Relaxed surfaces of Nb2HfCu (P4/nmm)

Miller indices refer to the conventional cell with roughly a = 3.3 Å, c = 12.7 Å. A slab's termination, or an adsorbate's site, needn't be the most stable one. Unless it was free, the lattice is the bulk crystal's, which may come from another functional.

A (001) slab (2 Cu, 2 Hf and 4 Nb atoms), relaxed in r2SCAN:
8
Lattice="3.3101 0 0 0 3.3101 0 0 0 26.4285" pbc="T T F"
Cu 2.483 2.483 7.559
Hf 0.828 0.828 8.994
Nb 2.483 2.483 10.782
Nb 0.828 0.828 12.372
Nb 2.483 2.483 14.056
Nb 0.828 0.828 15.647
Hf 2.483 2.483 17.435
Cu 0.828 0.828 18.869

A (110) slab (10 Cu, 10 Hf and 20 Nb atoms), relaxed in r2SCAN:
40
Lattice="4.6811 0 0 0 12.6673 0 0 0 24.3623" pbc="T T F"
Hf 0 4.212 7.516
Hf 2.341 8.456 7.516
Nb 0 0.868 7.582
Nb 2.341 2.384 7.632
Cu 2.341 5.687 7.623
Cu 0 6.981 7.623
Nb 0 10.284 7.632
Nb 2.341 11.8 7.582
Nb 2.341 0.839 9.843
Nb 0 2.474 9.799
Hf 2.341 4.233 9.85
Cu 0 5.677 9.834
Cu 2.341 6.991 9.834
Hf 0 8.435 9.85
Nb 2.341 10.194 9.799
Nb 0 11.829 9.843
Nb 0 0.8 12.181
Nb 2.341 2.394 12.181
Hf 0 4.191 12.181
Cu 2.341 5.728 12.181
Cu 0 6.939 12.181
Hf 2.341 8.476 12.181
Nb 0 10.273 12.181
Nb 2.341 11.867 12.181
Nb 2.341 0.839 14.52
Hf 2.341 4.233 14.513
Cu 0 5.677 14.528
Cu 2.341 6.991 14.528
Hf 0 8.435 14.513
Nb 0 11.829 14.52
Nb 0 2.474 14.563
Nb 2.341 10.194 14.563
Nb 2.341 2.384 16.73
Cu 2.341 5.687 16.739
Cu 0 6.981 16.739
Nb 0 10.284 16.73
Nb 0 0.868 16.78
Hf 0 4.212 16.847
Hf 2.341 8.456 16.847
Nb 2.341 11.8 16.78

A (104) slab (10 Cu, 10 Hf and 20 Nb atoms), relaxed in r2SCAN:
40
Lattice="3.3101 0 0 0 18.3239 0 0 0 24.5238" pbc="T T F"
Cu 0.828 1.624 7.636
Hf 2.483 4.136 7.642
Nb 0.828 6.609 7.693
Nb 2.483 8.807 7.821
Nb 0.828 11.14 7.847
Nb 2.483 13.303 7.782
Hf 0.828 15.717 7.854
Cu 2.483 17.967 7.904
Hf 2.483 1.657 9.737
Cu 0.828 17.672 9.803
Nb 0.828 4.131 9.923
Nb 2.483 6.443 9.964
Cu 2.483 15.664 10.041
Nb 0.828 8.75 10.092
Nb 2.483 11.05 10.073
Hf 0.828 13.462 10.174
Hf 2.483 17.547 12.021
Nb 0.828 1.663 12.146
Cu 0.828 15.339 12.136
Nb 2.483 3.995 12.163
Nb 0.828 6.344 12.361
Nb 2.483 8.676 12.377
Cu 2.483 13.324 12.388
Hf 0.828 11.115 12.503
Nb 2.483 1.589 14.432
Hf 2.483 15.2 14.35
Cu 0.828 12.998 14.482
Nb 0.828 17.613 14.451
Nb 0.828 3.895 14.559
Nb 2.483 6.207 14.601
Cu 2.483 10.99 14.721
Hf 0.828 8.681 14.787
Cu 0.828 10.695 16.62
Nb 0.828 1.531 16.703
Hf 2.483 12.945 16.669
Nb 0.828 15.36 16.742
Nb 2.483 17.523 16.677
Nb 2.483 3.729 16.831
Hf 0.828 6.202 16.882
Cu 2.483 8.715 16.887

A (103) slab (8 Cu, 8 Hf and 16 Nb atoms), relaxed in r2SCAN:
32
Lattice="3.3101 0 0 0 16.0956 0 0 0 24.8818" pbc="T T F"
Cu 2.483 2.701 7.767
Hf 0.828 0.569 7.927
Nb 2.483 14.285 8.19
Nb 0.828 12.169 8.545
Nb 2.483 9.908 8.814
Nb 0.828 7.735 8.966
Hf 2.483 5.243 9.108
Cu 0.828 2.926 9.521
Cu 2.483 0.874 10.096
Hf 0.828 14.792 10.54
Nb 2.483 12.392 10.785
Nb 0.828 10.122 11.114
Nb 2.483 7.83 11.227
Nb 0.828 5.526 11.456
Hf 2.483 3.085 11.713
Cu 0.828 0.887 12.156
Cu 2.483 14.967 12.726
Hf 0.828 12.769 13.169
Nb 2.483 10.328 13.426
Nb 0.828 8.024 13.655
Nb 2.483 5.732 13.767
Nb 0.828 3.462 14.097
Hf 2.483 1.062 14.342
Cu 0.828 14.98 14.786
Cu 2.483 12.928 15.361
Hf 0.828 10.611 15.773
Nb 2.483 8.119 15.916
Nb 0.828 5.946 16.067
Nb 2.483 3.686 16.337
Nb 0.828 1.569 16.692
Hf 2.483 15.285 16.954
Cu 0.828 13.154 17.114
